Relaxed structures from a DFT study of Sn on S's site in free-standing monolayer PdS2 (pentagonal)

They can include metastable forms and reference structures, such as a clean host or a free molecule. Learned potentials proposed many of the starting structures, and made any amorphous part.

A slab (Pd24S47Sn, charge +2, net moment 2 μB), relaxed in r2SCAN+rVV10:
72
Lattice="16.2222 11.0517 0 -16.2222 11.0517 0 0 0 17" pbc="T T F"
S -1.288 1.412 7.462
S -2.78 4.085 7.863
S 13.51 9.49 7.893
S -1.101 17.613 7.931
S 2.721 4.002 7.956
S -1.157 6.793 7.973
S 4.285 6.775 8.006
S 9.674 6.757 7.974
S 2.68 9.528 8.045
S 8.069 9.535 8.001
S 9.666 12.296 7.999
S -8.126 15.04 8.023
S -6.561 6.77 8.105
S -8.141 9.523 8.131
S -2.742 9.524 8.101
S -1.127 12.23 8.081
S -11.819 12.281 8.06
S -6.507 12.271 8.085
S 4.27 12.301 8.117
S -2.731 14.971 8.053
S 8.061 15.064 8.111
S 2.674 15.045 8.187
S 4.244 17.829 8.271
Pd -0.615 3.45 8.407
S -13.581 9.55 8.362
Pd 12.923 11.691 8.434
Pd 2.13 6.151 8.598
Pd 7.537 6.151 8.642
Pd 10.235 8.911 8.582
Pd -3.278 17.144 8.592
Pd 4.868 3.397 8.678
Pd -3.298 6.174 8.666
Pd -0.579 8.906 8.691
Pd 4.832 8.915 8.681
Pd 2.125 11.661 8.744
Pd 7.533 11.675 8.694
Pd -5.98 14.433 8.693
Pd -0.579 14.37 8.747
Pd 10.231 14.447 8.653
Pd -0.684 19.761 8.746
Pd -8.699 6.156 8.791
Pd -5.987 8.91 8.759
Pd -8.648 11.684 8.767
Pd -3.28 11.659 8.759
Pd 4.827 14.437 8.806
Pd -11.399 8.918 8.886
Pd -13.947 11.779 8.911
Pd 2.099 17.179 8.869
S -3.808 2.782 9.14
Sn 16.091 11.12 9.062
S 1.527 2.862 9.248
S -0.037 5.532 9.206
S 10.827 11.062 9.232
S -3.838 19.335 9.163
S -5.426 5.528 9.341
S 5.384 5.555 9.296
S 1.573 8.277 9.304
S 6.99 8.302 9.296
S -5.428 16.604 9.258
S -9.227 8.313 9.449
S -3.834 8.3 9.393
S -0.022 11.033 9.39
S -10.788 11.095 9.41
S -5.429 11.062 9.408
S 5.391 11.053 9.359
S -3.842 13.817 9.38
S 1.561 13.791 9.44
S 6.99 13.813 9.393
S -9.205 13.862 9.363
S -0.078 16.516 9.377
S 5.393 16.578 9.485
S 1.463 19.304 9.538

A slab (Pd24S47Sn, charge +1, net moment 1 μB), relaxed in r2SCAN+rVV10:
72
Lattice="16.2222 11.0517 0 -16.2222 11.0517 0 0 0 17" pbc="T T F"
S 9.68 6.747 7.344
S -6.534 6.753 7.337
S -13.621 9.547 7.313
S -8.15 9.529 7.349
S 8.101 9.516 7.338
S 13.557 9.508 7.33
S 9.714 12.292 7.315
S 8.117 15.048 7.338
S -1.113 17.691 7.323
S 4.254 17.805 7.316
S -2.641 3.971 7.422
S -1.113 6.762 7.399
S 4.272 6.769 7.403
S -2.722 9.515 7.371
S 2.69 9.524 7.39
S -6.567 12.271 7.397
S -1.134 12.262 7.389
S 4.281 12.285 7.355
S -8.152 15.031 7.385
S -2.735 14.99 7.374
S 2.673 15.048 7.381
S 2.68 4.033 7.455
S -12.044 12.289 7.473
S -0.791 1.153 7.669
Pd -14.231 11.747 7.928
Pd -0.533 19.882 7.941
Pd -8.69 6.149 7.968
Pd -3.268 6.137 8.012
Pd 7.538 6.145 8.015
Pd -11.433 8.92 7.95
Pd -5.997 8.902 8.003
Pd -0.573 8.918 8.042
Pd 4.848 8.921 8.026
Pd 10.263 8.905 7.954
Pd -8.729 11.674 8.027
Pd -3.293 11.657 8.034
Pd 2.137 11.676 8.03
Pd 7.563 11.674 7.98
Pd 13.022 11.655 8.01
Pd -6.002 14.422 8.029
Pd -0.577 14.407 8.045
Pd 4.836 14.441 7.989
Pd 10.268 14.434 7.992
Pd -3.271 17.153 7.97
Pd 2.127 17.203 8.036
Pd 4.81 3.386 8.074
Pd 2.129 6.178 8.091
Pd -0.512 3.423 8.16
S -5.426 5.537 8.644
S -9.284 8.296 8.606
S -3.845 8.286 8.645
S 5.414 11.077 8.644
S 10.838 11.061 8.583
S 6.995 13.829 8.622
S -5.424 16.582 8.636
S 5.383 16.601 8.614
S -3.823 19.32 8.581
S -3.799 2.765 8.665
S 5.398 5.544 8.681
S 1.58 8.333 8.711
S 7.003 8.308 8.654
S -10.886 11.036 8.681
S -5.446 11.044 8.68
S -0.016 11.065 8.691
S -9.254 13.821 8.698
S -3.856 13.804 8.687
S 1.58 13.821 8.686
S -0.021 16.56 8.679
S 1.589 19.391 8.679
S 1.617 2.808 8.769
S -0.026 5.592 8.755
Sn 15.062 10.736 9.687

A slab (Pd24S47Sn, charge +1, net moment 1 μB), relaxed in r2SCAN+rVV10:
72
Lattice="16.2222 11.0517 0 -16.2222 11.0517 0 0 0 17" pbc="T T F"
S -1.304 1.419 7.451
S -2.789 4.09 7.884
S 13.499 9.483 7.916
S 2.727 4.012 7.958
S -1.164 6.803 8.004
S 4.289 6.78 8.033
S 9.677 6.757 8.02
S 8.07 9.537 8.042
S 9.662 12.298 8.036
S -1.106 17.605 7.972
S -6.563 6.771 8.146
S 2.681 9.533 8.091
S -11.809 12.283 8.061
S -6.502 12.271 8.136
S -8.117 15.044 8.062
S -2.734 14.966 8.117
S -8.137 9.523 8.17
S -2.746 9.527 8.156
S -1.13 12.233 8.15
S 4.271 12.301 8.171
S 2.674 15.043 8.241
S 8.059 15.065 8.155
S 4.248 17.821 8.303
Pd -0.619 3.452 8.408
S -13.577 9.546 8.357
Pd 12.921 11.69 8.452
Pd 2.131 6.153 8.62
Pd 10.234 8.913 8.631
Pd -3.282 17.141 8.643
Pd 4.87 3.399 8.689
Pd -3.302 6.175 8.701
Pd 7.538 6.152 8.686
Pd -0.581 8.907 8.744
Pd 4.833 8.917 8.723
Pd 7.535 11.675 8.746
Pd 10.231 14.448 8.695
Pd -8.699 6.158 8.842
Pd -5.988 8.91 8.814
Pd -8.648 11.685 8.805
Pd -3.283 11.659 8.826
Pd 2.125 11.662 8.804
Pd -5.98 14.435 8.753
Pd -0.579 14.371 8.814
Pd -0.689 19.763 8.762
Pd -11.399 8.917 8.903
Pd -13.945 11.779 8.89
Pd 4.829 14.436 8.858
Pd 2.099 17.181 8.908
Sn 16.093 11.121 9.033
S -3.806 2.78 9.168
S 1.526 2.858 9.233
S -0.038 5.527 9.221
S -3.839 19.334 9.207
S 5.382 5.553 9.327
S 1.574 8.272 9.346
S 6.99 8.302 9.345
S 10.832 11.067 9.273
S -5.432 16.609 9.329
S -5.427 5.529 9.392
S -10.792 11.095 9.424
S 5.394 11.051 9.415
S -9.21 13.864 9.396
S -0.077 16.522 9.429
S -9.231 8.318 9.495
S -3.836 8.296 9.45
S -0.021 11.03 9.456
S -5.433 11.061 9.474
S -3.846 13.817 9.454
S 1.564 13.791 9.505
S 6.993 13.815 9.455
S 5.394 16.578 9.535
S 1.463 19.313 9.549

A slab (Pd24S47Sn), relaxed in r2SCAN+rVV10:
72
Lattice="16.2222 11.0517 0 -16.2222 11.0517 0 0 0 17" pbc="T T F"
S -1.287 1.399 7.47
S 2.738 4.025 7.927
S -2.789 4.083 7.856
S 13.495 9.474 7.91
S 9.677 6.749 8.026
S -1.166 6.807 7.975
S 4.297 6.781 8.023
S 8.07 9.534 8.041
S -11.79 12.281 8.001
S 9.66 12.295 8.032
S -1.12 17.606 7.952
S -6.569 6.769 8.132
S -2.746 9.528 8.129
S 2.686 9.538 8.079
S -1.134 12.238 8.144
S -6.509 12.273 8.118
S -8.116 15.044 8.059
S -2.732 14.966 8.114
S 8.059 15.063 8.144
S -8.138 9.518 8.159
S 4.271 12.302 8.153
S 2.674 15.048 8.221
S -13.568 9.558 8.32
S 4.243 17.826 8.275
Pd -0.618 3.453 8.375
Pd 12.928 11.684 8.452
Pd 2.135 6.158 8.596
Pd 10.232 8.909 8.632
Pd -3.289 17.138 8.641
Pd 4.869 3.4 8.67
Pd -3.302 6.173 8.671
Pd 7.537 6.153 8.689
Pd -0.582 8.908 8.722
Pd 4.834 8.919 8.718
Pd 7.532 11.675 8.739
Pd -5.98 14.434 8.749
Pd 10.232 14.445 8.682
Pd -8.703 6.156 8.828
Pd -5.989 8.908 8.797
Pd -8.649 11.679 8.784
Pd -3.286 11.658 8.813
Pd 2.128 11.664 8.794
Pd -0.577 14.374 8.804
Pd 4.827 14.44 8.843
Pd -0.692 19.764 8.75
Pd -11.398 8.922 8.886
Pd -13.93 11.791 8.851
Pd 2.096 17.186 8.885
Sn 16.134 11.096 9.047
S -3.802 2.779 9.154
S 1.523 2.862 9.186
S -0.033 5.527 9.184
S -3.844 19.33 9.212
S 5.383 5.553 9.333
S 1.571 8.274 9.329
S 6.987 8.302 9.345
S 10.836 11.062 9.263
S -5.436 16.603 9.35
S -5.423 5.526 9.371
S -3.835 8.294 9.427
S -0.018 11.028 9.438
S -10.795 11.108 9.419
S 5.393 11.057 9.413
S 6.988 13.815 9.444
S -9.22 13.855 9.381
S -0.081 16.53 9.413
S -9.237 8.313 9.483
S -5.435 11.059 9.451
S -3.849 13.814 9.455
S 1.564 13.796 9.489
S 5.387 16.585 9.523
S 1.469 19.325 9.53

A slab (Pd24S47Sn), relaxed in r2SCAN+rVV10:
72
Lattice="16.2222 11.0517 0 -16.2222 11.0517 0 0 0 17" pbc="T T F"
S -1.159 1.365 7.176
S -2.734 4.053 7.344
S -1.135 6.78 7.435
S 8.071 9.528 7.448
S 13.565 9.47 7.44
S 9.668 12.297 7.438
S 9.665 6.733 7.453
S -2.737 9.52 7.498
S 2.691 9.534 7.518
S -1.123 12.24 7.527
S -2.719 14.973 7.531
S -1.081 17.617 7.53
S 4.287 6.739 7.574
S -6.594 6.776 7.569
S -6.564 12.262 7.589
S 4.261 12.342 7.612
S -8.166 15.02 7.613
S 8.049 15.073 7.586
S 2.746 3.941 7.733
S -8.193 9.537 7.758
S 2.668 15.134 7.857
Pd -0.602 3.451 8.034
Pd 10.236 8.9 8.039
Pd 12.967 11.671 7.967
Pd -3.292 6.162 8.084
Pd -0.581 8.905 8.131
Pd 7.539 11.674 8.144
Pd 10.233 14.445 8.098
Pd -3.282 17.132 8.095
Pd 2.132 6.139 8.193
Pd 7.539 6.154 8.184
Pd -5.999 8.91 8.231
Pd 4.834 8.915 8.166
Pd -3.282 11.652 8.181
Pd 2.128 11.669 8.233
S -11.904 12.199 8.21
Pd -5.993 14.422 8.188
S 4.181 17.963 8.219
Pd -8.699 6.153 8.347
Pd -0.583 14.359 8.268
Pd 4.822 14.462 8.377
Pd -0.678 19.767 8.398
Pd 4.877 3.375 8.491
Pd -8.637 11.685 8.476
S -3.812 2.772 8.611
S 10.836 11.052 8.668
Pd 2.064 17.203 8.721
S -3.855 19.317 8.665
S -5.417 5.528 8.776
S -0.061 5.571 8.765
S -3.832 8.292 8.797
S 1.565 8.294 8.782
S 6.999 8.321 8.786
S -0.031 11.028 8.837
S 5.401 11.061 8.824
S -3.849 13.799 8.841
S -5.436 16.59 8.769
S 5.411 5.583 8.919
S -5.415 11.055 8.864
Sn 16.117 11.07 8.871
S 7.003 13.803 8.882
S 1.463 2.903 9.033
S 1.542 13.771 8.993
S -0.147 16.476 9.013
S -9.149 8.278 9.137
Pd -11.369 8.936 9.085
S -9.153 13.885 9.072
Pd -13.98 11.813 9.198
S 5.438 16.557 9.152
S -10.637 11.124 9.485
S 1.251 19.196 9.549
S -13.436 9.63 9.824

A slab (Pd24S47Sn), relaxed in r2SCAN+rVV10:
72
Lattice="16.2222 11.0517 0 -16.2222 11.0517 0 0 0 17" pbc="T T F"
S -6.514 12.283 7.22
S -1.158 6.714 7.346
S 4.279 6.753 7.298
S -8.156 9.498 7.307
S -2.733 9.513 7.259
S 2.688 9.529 7.278
S -1.137 12.324 7.33
S -8.113 15.082 7.293
S 2.656 3.965 7.423
S -6.556 6.718 7.375
S -11.884 12.248 7.36
S 4.279 12.316 7.405
S 8.149 9.525 7.546
S 8.083 15.015 7.499
S 2.654 15.091 7.54
S -2.726 3.922 7.628
S 9.729 6.801 7.577
S -2.726 15.139 7.587
S 9.727 12.237 7.719
S 4.203 17.841 7.673
Pd -5.996 8.894 7.928
Pd -0.59 8.897 7.913
Pd -8.643 11.67 7.932
Pd -3.279 11.666 7.936
Pd 4.851 3.376 7.97
Pd 2.134 6.151 7.962
Pd 7.54 6.157 8.029
Pd 4.821 8.906 7.978
S -13.652 9.552 8.034
Pd 2.123 11.666 7.979
Pd -5.992 14.416 7.982
S -1.262 1.16 8.077
Pd -8.697 6.137 8.087
Pd -3.293 6.13 8.07
Pd 4.811 14.446 8.14
S -1.189 17.907 8.087
Pd 7.524 11.662 8.169
Pd -0.591 14.424 8.164
Pd 10.216 14.436 8.231
Pd -0.581 3.377 8.306
Pd -11.406 8.924 8.268
Pd 10.215 8.905 8.445
Pd 2.111 17.173 8.422
S -5.436 11.054 8.533
Pd -3.329 17.184 8.522
S 5.38 5.53 8.599
S -3.842 8.315 8.579
S 1.566 8.311 8.565
S -0.035 11.039 8.569
Pd -13.859 11.798 8.606
S -9.207 13.835 8.567
S -5.451 5.578 8.746
S -0.003 5.575 8.677
S -9.211 8.313 8.684
S 6.935 8.282 8.722
S 5.347 11.045 8.688
S -10.747 11.113 8.698
S -3.871 13.773 8.689
S 1.562 13.769 8.744
S 6.949 13.815 8.789
S 5.409 16.58 8.836
S 1.651 2.914 8.945
Pd 12.86 11.641 8.85
S -5.53 16.498 8.852
S -3.899 2.819 8.981
S -0.017 16.467 9.061
S 10.625 11.079 9.223
S 1.669 19.23 9.399
Pd -0.629 19.735 9.404
S -4.133 19.112 9.521
Sn -16.014 11.039 9.588
S 13.517 9.588 9.78

A slab (Pd24S47Sn, net moment 2 μB), relaxed in r2SCAN+rVV10:
72
Lattice="16.2222 11.0517 0 -16.2222 11.0517 0 0 0 17" pbc="T T F"
S -1.18 1.309 7.513
S -2.752 4.043 7.665
S 2.698 4 7.732
S -1.142 6.779 7.731
S 4.283 6.763 7.748
S 9.682 6.757 7.74
S 13.549 9.521 7.725
S -1.123 17.7 7.729
S -6.551 6.767 7.774
S -8.14 9.525 7.796
S -2.737 9.522 7.785
S 2.685 9.52 7.758
S 8.09 9.526 7.752
S -11.901 12.291 7.792
S -6.531 12.28 7.789
S -1.134 12.255 7.782
S 4.276 12.284 7.782
S 9.681 12.286 7.751
S -8.129 15.045 7.769
S -2.733 15.002 7.779
S 2.678 15.035 7.805
S 8.078 15.052 7.777
S 4.253 17.818 7.848
S -13.583 9.524 7.915
Pd -0.603 3.43 8.281
Pd 12.94 11.69 8.311
Pd 4.846 3.392 8.417
Pd -8.695 6.151 8.437
Pd -3.291 6.164 8.39
Pd 2.129 6.15 8.377
Pd 7.537 6.151 8.402
Pd -5.99 8.912 8.438
Pd -0.58 8.91 8.411
Pd 4.835 8.911 8.406
Pd 10.248 8.911 8.369
Pd -8.677 11.679 8.449
Pd -3.285 11.664 8.446
Pd 2.129 11.662 8.428
Pd 7.537 11.674 8.414
Pd -5.985 14.435 8.427
Pd -0.58 14.396 8.442
Pd 4.83 14.431 8.442
Pd 10.236 14.443 8.388
Pd -3.278 17.167 8.375
Pd -0.572 19.865 8.426
Pd -11.403 8.915 8.485
Pd -14.073 11.708 8.481
Pd 2.115 17.175 8.492
S -3.819 2.79 8.963
S 1.532 2.804 9.016
S -5.43 5.537 9.05
S -0.029 5.544 9.007
S 1.572 8.291 9.043
S 6.986 8.303 9.05
S 10.815 11.062 9.027
S -5.429 16.597 9.042
S -3.823 19.345 8.98
S 5.386 5.549 9.054
S -9.242 8.303 9.097
S -3.84 8.302 9.085
S -0.019 11.048 9.081
S -10.823 11.074 9.092
S -5.434 11.06 9.096
S 5.39 11.059 9.068
S -9.229 13.842 9.085
S -3.844 13.815 9.097
S 1.573 13.803 9.094
S 6.983 13.822 9.076
S -0.045 16.542 9.082
S 5.388 16.581 9.106
S 1.545 19.311 9.171
Sn 15.945 11.192 9.487

A slab (Pd24S47Sn), relaxed in r2SCAN+rVV10:
72
Lattice="16.2222 11.0517 0 -16.2222 11.0517 0 0 0 17" pbc="T T F"
S -1.132 1.322 7.418
S -2.766 4.074 7.526
S -1.138 6.798 7.647
S -13.534 9.428 7.583
S 9.693 12.285 7.649
S 2.669 3.982 7.655
S 4.269 6.746 7.683
S -6.546 6.778 7.658
S 9.691 6.759 7.676
S -8.14 9.529 7.693
S -2.734 9.542 7.715
S 2.689 9.508 7.693
S 8.114 9.514 7.683
S 13.645 9.565 7.676
S -12.027 12.267 7.712
S -6.561 12.289 7.734
S -1.134 12.276 7.731
S 4.283 12.264 7.693
S -8.142 15.037 7.703
S -2.717 15.029 7.721
S 2.689 15.008 7.677
S 8.082 15.045 7.657
S -1.098 17.76 7.688
S 4.291 17.774 7.653
Pd -0.626 3.45 8.15
Pd -14.219 11.573 8.108
Pd 12.969 11.717 8.207
Pd 4.794 3.361 8.337
Pd -8.686 6.144 8.313
Pd 2.11 6.132 8.318
Pd 7.537 6.14 8.33
Pd -3.292 6.183 8.282
Pd -11.381 8.895 8.272
Pd -5.992 8.923 8.344
Pd -0.58 8.922 8.342
Pd 4.842 8.897 8.332
Pd 10.284 8.918 8.284
Pd -8.725 11.678 8.346
Pd 7.553 11.665 8.322
Pd 4.843 14.415 8.33
Pd 10.24 14.448 8.271
Pd -3.251 17.195 8.315
Pd 2.145 17.166 8.322
Pd -0.42 19.959 8.272
Pd -3.29 11.682 8.376
Pd 2.134 11.657 8.353
Pd -5.994 14.441 8.363
Pd -0.567 14.42 8.378
S 1.46 2.688 8.799
S -3.812 2.818 8.838
S -5.43 5.544 8.931
S -0.051 5.544 8.929
S 10.843 11.074 8.925
S -3.771 19.375 8.904
S 5.381 5.52 8.965
S -9.245 8.292 8.975
S -3.844 8.314 9.001
S 1.568 8.283 8.974
S 6.996 8.293 8.975
S -10.889 11.035 8.962
S 5.406 11.046 8.978
S -5.444 11.066 9.021
S -0.015 11.058 9.019
S -9.272 13.823 8.994
S -3.846 13.834 9.022
S 1.592 13.808 9
S 6.996 13.818 8.968
S -5.41 16.606 8.97
S 0.004 16.573 8.993
S 5.394 16.574 8.969
S 1.675 19.332 8.994
Sn 15.628 11.194 9.582

A slab (Pd24S47Sn, charge +1, net moment 1 μB), relaxed in HSE06:
72
Lattice="16.2796 11.0471 0 -16.2796 11.0471 0 0 0 17" pbc="T T F"
S -6.558 6.749 7.345
S 9.711 6.743 7.328
S -13.638 9.545 7.286
S -8.167 9.524 7.347
S 8.135 9.51 7.312
S 4.29 12.278 7.326
S 9.736 12.294 7.298
S 2.691 15.041 7.348
S 8.153 15.045 7.326
S -1.13 17.676 7.293
S 4.273 17.795 7.293
S 2.702 4.029 7.432
S -1.13 6.753 7.411
S 4.283 6.764 7.375
S -2.726 9.505 7.376
S 2.706 9.518 7.364
S 13.591 9.51 7.358
S -12.08 12.283 7.446
S -6.594 12.263 7.388
S -1.148 12.253 7.373
S -8.17 15.025 7.364
S -2.74 14.984 7.359
S -2.641 3.968 7.467
S -0.835 1.141 7.774
Pd -8.718 6.146 7.946
Pd -11.463 8.914 7.917
Pd 10.289 8.901 7.928
Pd -14.25 11.738 7.915
Pd 7.584 11.67 7.936
Pd 4.853 14.434 7.946
Pd -3.287 17.144 7.944
Pd -0.537 19.865 7.889
Pd 4.834 3.389 8.034
Pd -3.282 6.133 8.023
Pd 7.565 6.143 7.976
Pd -6.016 8.899 7.99
Pd -0.573 8.911 8.021
Pd 4.864 8.917 7.981
Pd -8.754 11.67 8
Pd -3.304 11.651 8.011
Pd 2.145 11.67 7.985
Pd 13.046 11.657 8.009
Pd -6.022 14.416 7.998
Pd -0.578 14.398 8.002
Pd 10.298 14.432 7.978
Pd 2.141 17.194 7.984
Pd 2.142 6.176 8.052
Pd -0.507 3.413 8.182
S 10.864 11.063 8.541
S -5.445 5.537 8.628
S 5.423 5.544 8.624
S -9.32 8.294 8.569
S -3.866 8.287 8.624
S 7.018 8.305 8.595
S -10.914 11.034 8.631
S -5.458 11.044 8.643
S -0.005 11.061 8.638
S 5.436 11.073 8.582
S -9.29 13.821 8.645
S -3.875 13.8 8.641
S 1.581 13.818 8.621
S 7.009 13.822 8.567
S -5.441 16.576 8.594
S -0.008 16.551 8.614
S 5.409 16.592 8.562
S -3.858 19.306 8.555
S 1.594 19.382 8.608
S -3.835 2.761 8.657
S 1.641 2.81 8.731
S -0.004 5.589 8.719
S 1.586 8.33 8.658
Sn 15.05 10.642 9.714

A slab (Pd24S47Sn), relaxed in HSE06:
72
Lattice="16.2796 11.0471 0 -16.2796 11.0471 0 0 0 17" pbc="T T F"
S -1.438 1.522 7.272
S 13.471 9.462 7.786
S -2.826 4.135 7.94
S -1.193 17.517 7.941
S 2.799 4.068 7.995
S -11.747 12.321 8.025
S -13.527 9.533 8.054
S 9.662 12.292 8.141
S -1.183 6.829 8.203
S 8.091 9.52 8.244
S 4.286 17.791 8.241
Pd -0.642 3.472 8.32
S 9.694 6.729 8.25
S -6.59 6.783 8.331
S 4.317 6.788 8.266
S 2.7 9.524 8.347
S -2.753 14.925 8.349
S -8.123 15.036 8.33
S 2.692 15.002 8.314
S 8.09 15.061 8.287
S -8.13 9.525 8.364
S -2.746 9.526 8.445
Sn 16.242 11.063 8.448
Pd 12.944 11.693 8.369
S -1.153 12.217 8.444
S -6.52 12.274 8.424
S 4.275 12.271 8.352
Pd -0.7 19.747 8.403
Pd -13.957 11.762 8.548
Pd 10.271 8.907 8.746
Pd 4.904 3.412 8.8
Pd 2.145 6.149 8.761
Pd -11.428 8.911 8.835
Pd 10.263 14.437 8.781
Pd -3.315 17.118 8.754
Pd 2.114 17.183 8.796
Pd 7.561 6.149 8.926
Pd -8.738 6.159 8.948
Pd -3.32 6.178 8.859
Pd 7.556 11.673 8.898
S 1.508 2.792 9.023
Pd -6.005 8.904 9.043
Pd -0.577 8.902 8.994
Pd 4.855 8.919 8.955
Pd -8.68 11.673 8.983
Pd 2.136 11.658 9.018
Pd -5.994 14.436 9.03
Pd -0.575 14.373 8.98
Pd 4.843 14.428 8.952
Pd -3.3 11.651 9.118
S -3.82 2.765 9.165
S -3.826 19.351 9.192
S 1.459 19.364 9.2
S -0.024 5.473 9.274
S 10.907 11.067 9.286
S -10.859 11.086 9.442
S -0.052 16.567 9.398
S -5.443 5.505 9.507
S 5.402 5.546 9.541
S 7.013 8.305 9.548
S 1.576 8.246 9.55
S -9.313 8.309 9.578
S 5.427 11.065 9.603
S -9.28 13.839 9.577
S 1.578 13.821 9.624
S 7.002 13.823 9.561
S -5.436 16.623 9.557
S 5.383 16.596 9.551
S -3.859 8.272 9.678
S -5.452 11.048 9.728
S 0.005 11.025 9.697
S -3.86 13.82 9.718

A slab (Pd24S47Sn), relaxed in HSE06:
72
Lattice="16.2796 11.0471 0 -16.2796 11.0471 0 0 0 17" pbc="T T F"
S -1.162 6.728 7.348
S 4.298 6.754 7.345
S -8.171 9.509 7.348
S -2.734 9.52 7.303
S 2.707 9.527 7.313
S -6.537 12.287 7.306
S 2.691 3.973 7.448
S -6.589 6.732 7.365
S -11.906 12.26 7.404
S -1.147 12.314 7.396
S 4.285 12.308 7.425
S -8.128 15.075 7.389
S 8.112 15.016 7.471
S -2.732 3.935 7.575
S 9.755 6.789 7.64
S 8.18 9.516 7.57
S 2.667 15.08 7.566
S 9.747 12.23 7.692
S -2.731 15.112 7.663
S 4.217 17.832 7.68
Pd -6.014 8.897 7.944
Pd -0.588 8.899 7.93
S -1.299 1.196 8.005
Pd 4.881 3.386 8.01
Pd -3.304 6.133 8.033
Pd 2.146 6.155 7.97
Pd 4.841 8.909 8
S -13.675 9.548 8.014
Pd -8.667 11.672 7.987
Pd -3.289 11.661 7.993
Pd 2.134 11.661 8.002
Pd -8.726 6.14 8.062
Pd 7.567 6.16 8.085
Pd -6.009 14.414 8.063
Pd 4.831 14.443 8.129
S -1.196 17.853 8.111
Pd 7.551 11.662 8.15
Pd -0.586 14.408 8.213
Pd 10.249 14.435 8.17
Pd -0.59 3.394 8.255
Pd -11.438 8.922 8.262
Pd 2.123 17.167 8.421
Pd 10.248 8.907 8.454
S 5.404 5.543 8.633
S 0 5.58 8.642
S -3.861 8.306 8.569
S 1.567 8.31 8.562
S -5.444 11.045 8.571
S -0.02 11.033 8.592
Pd -13.909 11.8 8.568
S -9.247 13.832 8.623
Pd -3.339 17.164 8.553
S -5.462 5.572 8.679
S -9.248 8.308 8.672
S 6.956 8.293 8.733
S -10.775 11.103 8.71
S 5.379 11.053 8.679
S -3.887 13.764 8.748
S 6.976 13.819 8.741
Pd 12.894 11.652 8.779
S 1.573 13.765 8.754
S 5.44 16.575 8.804
S -3.919 2.832 8.895
S 1.633 2.913 8.906
S -5.537 16.506 8.903
S 0.003 16.454 9.078
S 10.673 11.094 9.179
S 1.661 19.242 9.346
Pd -0.635 19.734 9.336
Sn -16.09 11.028 9.432
S -4.136 19.125 9.496
S 13.572 9.597 9.697

A slab (Pd24S47Sn, charge -1, net moment 1 μB), relaxed in r2SCAN+rVV10:
72
Lattice="16.2222 11.0517 0 -16.2222 11.0517 0 0 0 17" pbc="T T F"
S -1.177 1.291 7.573
S -2.752 4.028 7.621
S -1.145 6.77 7.637
S 4.286 6.76 7.635
S 9.686 6.753 7.625
S 2.683 9.527 7.643
S 8.084 9.536 7.646
S -11.846 12.286 7.627
S -6.516 12.277 7.641
S -8.123 15.05 7.632
S -1.121 17.681 7.636
S 2.687 3.993 7.661
S -6.56 6.76 7.706
S -8.144 9.512 7.709
S -2.739 9.513 7.674
S -1.133 12.249 7.66
S 4.271 12.302 7.702
S 9.678 12.286 7.694
S -2.723 15.003 7.674
S 8.069 15.054 7.718
S 13.576 9.531 7.759
S 2.671 15.058 7.766
S 4.219 17.849 7.879
S -13.604 9.561 8.041
Pd -0.603 3.431 8.252
Pd 4.857 3.394 8.297
Pd -3.291 6.159 8.314
Pd 2.136 6.156 8.271
Pd 7.539 6.153 8.279
Pd -5.99 8.91 8.341
Pd -0.582 8.906 8.299
Pd 4.829 8.912 8.293
Pd 10.236 8.904 8.276
Pd -8.653 11.675 8.331
Pd -3.283 11.657 8.325
Pd 2.126 11.665 8.329
Pd 7.528 11.676 8.332
Pd 12.926 11.689 8.313
Pd -5.982 14.432 8.296
Pd 10.228 14.442 8.332
Pd -3.288 17.153 8.277
Pd -8.701 6.152 8.385
Pd -0.577 14.382 8.354
Pd 4.823 14.442 8.391
Pd -11.406 8.934 8.504
Pd 2.092 17.18 8.504
Pd -13.965 11.763 8.604
Pd -0.631 19.798 8.584
S -3.834 2.792 8.928
S 5.392 5.549 8.943
S -0.018 5.555 8.92
S 1.571 8.297 8.928
S 6.98 8.3 8.932
S -9.218 13.845 8.95
S -5.444 16.587 8.941
S -3.854 19.32 8.919
S 1.541 2.842 9.01
S -5.429 5.537 8.98
S -9.229 8.309 9.043
S -3.839 8.304 8.987
S -0.024 11.042 8.964
S 10.795 11.046 8.973
S -10.793 11.119 9.002
S -5.432 11.065 8.967
S 5.381 11.055 8.972
S -3.846 13.808 8.976
S 1.566 13.795 9.023
S 6.977 13.819 9.012
S -0.085 16.519 9.026
S 5.388 16.583 9.08
S 1.525 19.292 9.275
Sn 16.133 11.098 9.427
